Relaxed structures from a DFT study of SiICH3 adsorbed on Si-terminated TiSi(210) (axes b < c < a)

They can include metastable forms and reference structures, such as a clean host or a free molecule. Learned potentials proposed many of the starting structures, and made any amorphous part.

A slab (CH3ISi33Ti32), relaxed in rev-vdW-DF2 with the first 36 atoms held:
70
Lattice="10.9641 0 0 -4.5495 8.8918 0 0 0 25" pbc="T T F"
Si -0.157 1.901 6
Si 4.657 3.206 6
Si -2.432 6.347 6
Si 2.382 7.652 6
Ti 2.087 3.151 6.142
Ti 6.984 4.295 6.142
Ti -0.188 7.597 6.142
Ti 4.709 8.741 6.142
Ti 1.447 0.019 6.636
Ti 6.344 1.162 6.636
Ti -0.828 4.465 6.636
Ti 4.069 5.608 6.636
Si 3.774 1.107 6.778
Si 8.588 2.413 6.778
Si 1.499 5.553 6.778
Si 6.313 6.859 6.778
Si 8.401 0.67 8.426
Si 2.251 1.975 8.426
Si 6.126 5.116 8.426
Si -0.024 6.421 8.426
Ti -0.319 1.92 8.568
Ti 4.578 3.064 8.568
Ti -2.594 6.366 8.568
Ti 2.303 7.51 8.568
Ti 7.73 3.234 9.062
Ti 1.663 4.377 9.062
Ti 5.455 7.68 9.062
Ti -0.612 8.823 9.062
Si 6.182 1.181 9.204
Si -0.907 4.322 9.204
Si 3.907 5.627 9.204
Si -3.182 8.768 9.204
Si -0.155 0.744 10.852
Si 3.72 3.885 10.852
Si -2.43 5.19 10.852
Si 1.445 8.331 10.852
Ti 8.236 0.688 11.033
Ti 2.181 1.817 11.027
Ti 5.952 5.134 11.041
Ti -0.103 6.269 11.044
Ti 5.317 2 11.527
Ti -0.744 3.143 11.501
Ti 3.041 6.458 11.499
Ti -3.015 7.59 11.505
Si 7.629 3.127 11.614
Si 1.524 4.347 11.621
Si 5.353 7.574 11.63
Si -0.759 8.797 11.676
Ti -0.203 0.616 13.349
Ti 1.342 8.283 13.344
Ti 3.588 3.912 13.364
Ti -2.469 5.053 13.35
Si 1.313 2.702 13.451
Si 6.205 3.888 13.498
Si -0.965 7.153 13.531
Si 3.919 8.347 13.518
Ti 7.94 1.902 13.75
Ti 0.672 5.266 13.772
Ti 5.593 6.321 13.773
Ti 2.963 0.82 13.951
Si 5.395 1.728 14.184
Si -0.888 3.177 14.195
Si 2.968 6.279 14.183
Si -3.216 7.58 14.162
Si 4.043 3.144 15.663
I 2.533 1.189 16.747
H 5.944 4.135 16.89
C 5.101 3.495 17.198
H 5.49 2.579 17.661
H 4.494 4.039 17.938

A slab (CH3ISi33Ti32), relaxed in rev-vdW-DF2 with the first 36 atoms held:
70
Lattice="10.9641 0 0 -4.5495 8.8918 0 0 0 25" pbc="T T F"
Si -0.157 1.901 6
Si 4.657 3.206 6
Si -2.432 6.347 6
Si 2.382 7.652 6
Ti 2.087 3.151 6.142
Ti 6.984 4.295 6.142
Ti -0.188 7.597 6.142
Ti 4.709 8.741 6.142
Ti 1.447 0.019 6.636
Ti 6.344 1.162 6.636
Ti -0.828 4.465 6.636
Ti 4.069 5.608 6.636
Si 3.774 1.107 6.778
Si 8.588 2.413 6.778
Si 1.499 5.553 6.778
Si 6.313 6.859 6.778
Si 8.401 0.67 8.426
Si 2.251 1.975 8.426
Si 6.126 5.116 8.426
Si -0.024 6.421 8.426
Ti -0.319 1.92 8.568
Ti 4.578 3.064 8.568
Ti -2.594 6.366 8.568
Ti 2.303 7.51 8.568
Ti 7.73 3.234 9.062
Ti 1.663 4.377 9.062
Ti 5.455 7.68 9.062
Ti -0.612 8.823 9.062
Si 6.182 1.181 9.204
Si -0.907 4.322 9.204
Si 3.907 5.627 9.204
Si -3.182 8.768 9.204
Si -0.155 0.744 10.852
Si 3.72 3.885 10.852
Si -2.43 5.19 10.852
Si 1.445 8.331 10.852
Ti 8.232 0.697 11.039
Ti 2.171 1.819 11.041
Ti 5.953 5.14 11.034
Ti -0.097 6.263 11.028
Ti 5.318 2.004 11.514
Ti -0.75 3.15 11.509
Ti 3.045 6.439 11.498
Ti -3.021 7.587 11.505
Si 7.617 3.139 11.63
Si 1.519 4.338 11.622
Si -0.752 8.795 11.619
Si 5.351 7.565 11.664
Ti -2.455 5.056 13.346
Ti -0.227 0.621 13.378
Ti 3.582 3.926 13.352
Ti 1.325 8.382 13.351
Si 1.314 2.721 13.533
Si 6.176 3.94 13.521
Si -0.894 7.159 13.497
Si 3.881 8.365 13.484
Ti 2.944 0.814 13.767
Ti 7.864 1.912 13.776
Ti 0.671 5.245 13.771
Ti 5.583 6.379 13.938
Si -3.115 7.536 14.092
Si 5.23 1.853 14.193
Si -0.929 3.191 14.181
Si 2.926 6.301 14.158
Si 0.304 0.035 15.697
I 5.462 6.748 16.802
H 2.055 1.28 16.938
C 1.367 0.461 17.21
H -2.599 8.493 17.565
H 0.72 0.812 18.028

A slab (CH3ISi33Ti32), relaxed in rev-vdW-DF2 with the first 36 atoms held:
70
Lattice="10.9641 0 0 -4.5495 8.8918 0 0 0 25" pbc="T T F"
Si -0.157 1.901 6
Si 4.657 3.206 6
Si -2.432 6.347 6
Si 2.382 7.652 6
Ti 2.087 3.151 6.142
Ti 6.984 4.295 6.142
Ti -0.188 7.597 6.142
Ti 4.709 8.741 6.142
Ti 1.447 0.019 6.636
Ti 6.344 1.162 6.636
Ti -0.828 4.465 6.636
Ti 4.069 5.608 6.636
Si 3.774 1.107 6.778
Si 8.588 2.413 6.778
Si 1.499 5.553 6.778
Si 6.313 6.859 6.778
Si 8.401 0.67 8.426
Si 2.251 1.975 8.426
Si 6.126 5.116 8.426
Si -0.024 6.421 8.426
Ti -0.319 1.92 8.568
Ti 4.578 3.064 8.568
Ti -2.594 6.366 8.568
Ti 2.303 7.51 8.568
Ti 7.73 3.234 9.062
Ti 1.663 4.377 9.062
Ti 5.455 7.68 9.062
Ti -0.612 8.823 9.062
Si 6.182 1.181 9.204
Si -0.907 4.322 9.204
Si 3.907 5.627 9.204
Si -3.182 8.768 9.204
Si -0.155 0.744 10.852
Si 3.72 3.885 10.852
Si -2.43 5.19 10.852
Si 1.445 8.331 10.852
Ti 8.232 0.694 11.032
Ti 2.174 1.814 11.031
Ti 5.957 5.137 11.037
Ti -0.099 6.269 11.046
Ti 5.322 2 11.506
Ti -0.745 3.147 11.501
Ti 3.04 6.439 11.511
Ti -3.019 7.595 11.515
Si 7.626 3.13 11.62
Si 1.522 4.341 11.621
Si 5.343 7.574 11.62
Si -0.756 8.806 11.675
Ti -2.449 5.034 13.345
Ti -0.214 0.618 13.363
Ti 3.603 3.914 13.351
Ti 1.341 8.348 13.357
Si 1.324 2.716 13.467
Si 6.197 3.904 13.517
Si -0.914 7.149 13.523
Si 3.906 8.347 13.513
Ti 7.886 1.9 13.766
Ti 0.682 5.244 13.778
Ti 5.572 6.321 13.753
Ti 2.938 0.807 13.951
Si -3.175 7.475 14.121
Si 5.278 1.82 14.164
Si -0.908 3.181 14.173
Si 2.969 6.277 14.203
Si 0.378 0.118 15.687
I 2.583 1.233 16.767
H 5.363 7.435 16.96
C 6.24 8.048 17.226
H 7.033 7.397 17.619
H 5.942 8.757 18.013

A slab (CH3ISi33Ti32), relaxed in rev-vdW-DF2 with the first 36 atoms held:
70
Lattice="10.9641 0 0 -4.5495 8.8918 0 0 0 25" pbc="T T F"
Si -0.157 1.901 6
Si 4.657 3.206 6
Si -2.432 6.347 6
Si 2.382 7.652 6
Ti 2.087 3.151 6.142
Ti 6.984 4.295 6.142
Ti -0.188 7.597 6.142
Ti 4.709 8.741 6.142
Ti 1.447 0.019 6.636
Ti 6.344 1.162 6.636
Ti -0.828 4.465 6.636
Ti 4.069 5.608 6.636
Si 3.774 1.107 6.778
Si 8.588 2.413 6.778
Si 1.499 5.553 6.778
Si 6.313 6.859 6.778
Si 8.401 0.67 8.426
Si 2.251 1.975 8.426
Si 6.126 5.116 8.426
Si -0.024 6.421 8.426
Ti -0.319 1.92 8.568
Ti 4.578 3.064 8.568
Ti -2.594 6.366 8.568
Ti 2.303 7.51 8.568
Ti 7.73 3.234 9.062
Ti 1.663 4.377 9.062
Ti 5.455 7.68 9.062
Ti -0.612 8.823 9.062
Si 6.182 1.181 9.204
Si -0.907 4.322 9.204
Si 3.907 5.627 9.204
Si -3.182 8.768 9.204
Si -0.155 0.744 10.852
Si 3.72 3.885 10.852
Si -2.43 5.19 10.852
Si 1.445 8.331 10.852
Ti 8.233 0.707 11.033
Ti 2.167 1.828 11.033
Ti 5.959 5.129 11.046
Ti -0.106 6.275 11.028
Ti 5.324 2.006 11.51
Ti -0.748 3.15 11.498
Ti 3.045 6.445 11.492
Ti -3.02 7.583 11.502
Si 1.514 4.354 11.614
Si 5.357 7.571 11.633
Si -0.76 8.801 11.619
Si 7.628 3.129 11.693
Ti 3.584 3.944 13.35
Ti -0.218 0.646 13.365
Ti -2.501 5.112 13.356
Ti 1.289 8.381 13.352
Si 3.848 8.361 13.409
Si 1.302 2.755 13.508
Si -0.963 7.184 13.512
Si 6.173 3.937 13.56
Ti 2.92 0.835 13.763
Ti 0.643 5.279 13.753
Ti 5.569 6.373 13.828
Ti 7.856 1.892 13.976
Si -0.938 3.238 14.15
Si 2.908 6.303 14.148
Si -3.199 7.626 14.146
Si 5.181 1.868 14.171
Si 5.503 8.659 15.496
H 5.451 6.004 15.937
C 5.386 6.999 16.465
I 7.855 1.124 16.714
H 4.441 6.962 17.024
H 6.232 6.986 17.171

A slab (CH3ISi33Ti32), relaxed in rev-vdW-DF2 with the first 36 atoms held:
70
Lattice="10.9641 0 0 -4.5495 8.8918 0 0 0 25" pbc="T T F"
Si -0.157 1.901 6
Si 4.657 3.206 6
Si -2.432 6.347 6
Si 2.382 7.652 6
Ti 2.087 3.151 6.142
Ti 6.984 4.295 6.142
Ti -0.188 7.597 6.142
Ti 4.709 8.741 6.142
Ti 1.447 0.019 6.636
Ti 6.344 1.162 6.636
Ti -0.828 4.465 6.636
Ti 4.069 5.608 6.636
Si 3.774 1.107 6.778
Si 8.588 2.413 6.778
Si 1.499 5.553 6.778
Si 6.313 6.859 6.778
Si 8.401 0.67 8.426
Si 2.251 1.975 8.426
Si 6.126 5.116 8.426
Si -0.024 6.421 8.426
Ti -0.319 1.92 8.568
Ti 4.578 3.064 8.568
Ti -2.594 6.366 8.568
Ti 2.303 7.51 8.568
Ti 7.73 3.234 9.062
Ti 1.663 4.377 9.062
Ti 5.455 7.68 9.062
Ti -0.612 8.823 9.062
Si 6.182 1.181 9.204
Si -0.907 4.322 9.204
Si 3.907 5.627 9.204
Si -3.182 8.768 9.204
Si -0.155 0.744 10.852
Si 3.72 3.885 10.852
Si -2.43 5.19 10.852
Si 1.445 8.331 10.852
Ti 8.231 0.701 11.021
Ti 2.172 1.829 11.029
Ti -0.105 6.274 11.03
Ti 5.962 5.143 11.061
Ti 5.321 1.997 11.489
Ti -0.734 3.131 11.495
Ti 3.048 6.457 11.5
Ti -3.031 7.583 11.519
Si 1.519 4.359 11.614
Si 5.342 7.585 11.64
Si -0.765 8.796 11.618
Si 7.637 3.121 11.69
Ti -0.22 0.658 13.347
Ti 3.591 3.953 13.345
Ti -2.449 5.068 13.365
Ti 1.301 8.404 13.351
Si 1.327 2.737 13.5
Si 6.17 3.961 13.5
Si -0.947 7.194 13.504
Si 3.881 8.403 13.474
Ti 2.95 0.848 13.764
Ti 0.665 5.276 13.763
Ti 5.545 6.39 13.853
Ti 7.867 1.926 14.031
Si 5.187 1.904 14.149
Si -0.879 3.196 14.158
Si 2.915 6.331 14.156
Si -3.196 7.703 14.195
Si 7.448 5.557 15.498
H 4.921 6.356 15.846
C 5.825 5.949 16.41
I 7.785 1.57 16.683
H 5.448 5.034 16.893
H 6.026 6.715 17.172
